Relaxed structures: AgNbO3/NaSbO3 on Ba0.5Sr0.5TiO3(001)

Each layer is strained to the substrate's lattice, and an alloy is one ordered cell. In a superlattice, the layers' middles were held while the interfaces relaxed.

Bulk AgNbO3, strained in its (001) plane, started from a⁻a⁻c⁺ tilts (AgNbO3), relaxed in r2SCAN:
{"group": "Pnma", "cell": {"a": 5.586, "b": 7.834, "c": 5.586}, "sites": [["Ag", "4c", 0.0075, 0.75, 0.4988], ["Nb", "4a", 0, 0, 0], ["O", "4c", 0.0085, 0.25, 0.0607], ["O", "8d", 0.2225, 0.0304, 0.7219]]}

Bulk AgNbO3, strained in its (001) plane, started from a⁻a⁻c⁻ tilts (AgNbO3), relaxed in r2SCAN:
{"group": "C2/c", "cell": {"a": 9.537, "b": 5.586, "c": 5.586, "beta": 124.79}, "sites": [["Ag", "4e", 0, 0.2501, 0.75], ["Nb", "4d", 0.25, 0.25, 0.5], ["O", "4e", 0, 0.3121, 0.25], ["O", "8f", 0.219, 0.0266, 0.746]]}

A superlattice of the two layers (11 Ag, 13 Na, 11 Nb, 72 O and 13 Sb atoms), relaxed in r2SCAN:
120
Lattice="5.586 0 0 0 5.586 0 0 0.3959 46.2697" pbc="T T T"
Nb 0.02 0.025 0.027
Sb 2.792 2.81 0.024
O 4.034 1.249 0.268
O 4.332 4.04 0.286
Ag 0.016 2.813 1.941
O 0.347 0.042 1.976
Ag 2.819 0.055 1.972
O 2.399 2.801 1.961
O 4.375 1.642 3.684
O 4.008 4.449 3.688
Nb 2.978 2.884 3.886
Nb 0.19 0.04 3.959
O 1.586 1.282 4.182
O 1.212 4.057 4.164
Ag 2.839 0.121 5.91
O 5.238 0.114 5.879
Ag 0.02 2.873 5.887
O 3.13 2.9 5.868
O 1.248 1.686 7.589
O 1.545 4.479 7.589
Nb 0 0.144 7.832
Nb 2.793 2.937 7.832
O 4.041 1.395 8.074
O 4.338 4.188 8.074
O 0.347 0.18 9.79
Ag 2.793 0.18 9.79
Ag 0 2.973 9.79
O 2.446 2.973 9.79
O 4.338 1.758 11.505
O 4.041 4.551 11.505
Nb 0 0.216 11.747
Nb 2.793 3.009 11.747
O 1.545 1.467 11.99
O 1.248 4.26 11.99
Ag 2.793 0.252 13.705
O 5.239 0.252 13.705
Ag 0 3.045 13.705
O 3.14 3.045 13.705
O 1.206 1.863 15.415
O 1.584 4.656 15.411
Nb 2.767 2.902 15.657
Nb 0.025 5.694 15.663
O 4.01 1.507 15.903
O 4.367 4.298 15.903
O 0.34 0.323 17.616
Ag 2.804 0.324 17.62
O 2.446 3.127 17.614
Ag 5.572 3.112 17.626
O 4.338 1.905 19.322
O 4.02 4.718 19.333
Nb 0.033 0.538 19.573
Nb 2.771 3.331 19.56
O 1.564 1.595 19.815
O 1.252 4.413 19.828
O 5.189 0.355 21.512
Na 2.812 0.546 21.549
O 3.19 3.155 21.512
Ag 5.578 3.237 21.51
O 1.213 1.991 23.099
O 1.633 4.818 23.131
Sb 0.005 0.391 23.431
Sb 2.804 3.202 23.437
O 3.995 1.611 23.749
O 4.382 4.419 23.797
Na 2.837 0.234 25.335
O 0.492 0.527 25.338
Na 5.544 3.013 25.344
O 2.301 3.294 25.339
O 4.001 1.618 26.899
O 4.381 4.41 26.899
Sb 0 0.4 27.242
Sb 2.795 3.193 27.243
O 1.209 1.975 27.587
O 1.587 4.769 27.58
O 5.088 0.288 29.146
Na 2.744 0.57 29.146
O 3.292 3.082 29.146
Na 0.049 3.364 29.147
O 1.21 1.969 30.705
O 1.583 4.762 30.705
Sb 0 0.396 31.05
Sb 2.793 3.189 31.05
O 4.003 1.616 31.394
O 4.376 4.409 31.394
O 0.5 0.506 32.952
Na 5.537 3.017 32.952
O 2.293 3.299 32.952
Na 2.842 5.81 32.952
O 4.003 1.616 34.51
O 4.376 4.409 34.51
Sb 0 0.396 34.855
Sb 2.793 3.189 34.855
O 1.21 1.969 35.199
O 1.583 4.762 35.199
Na 2.744 0.568 36.757
O 3.293 3.079 36.757
Na 0.049 3.361 36.757
O 5.086 5.872 36.757
O 1.21 1.97 38.316
O 1.584 4.763 38.315
Sb 0.001 0.397 38.659
Sb 2.794 3.19 38.662
O 4.003 1.617 39.006
O 4.378 4.41 39.006
O 0.5 0.507 40.562
Na 5.538 3.019 40.568
O 2.297 3.304 40.564
Na 2.843 5.81 40.567
O 3.998 1.612 42.133
O 4.381 4.404 42.136
Sb 0.002 0.396 42.462
Sb 2.792 3.188 42.47
O 1.208 1.978 42.808
O 1.589 4.768 42.814
Na 2.774 0.543 44.383
O 3.27 3.1 44.377
Na 0.038 3.345 44.381
O 5.181 5.918 44.372
O 1.27 1.915 45.994
O 1.522 4.706 45.998
